Relaxed crystal structures

Mn2AlB2 (Cmmm), relaxed in PBEsol:
{"group": "Cmmm", "cell": {"a": 2.866, "b": 11.045, "c": 2.801}, "sites": [["Al", "2a", 0, 0, 0], ["B", "4i", 0, 0.2057, 0], ["Mn", "4j", 0, 0.3542, 0.5]]}
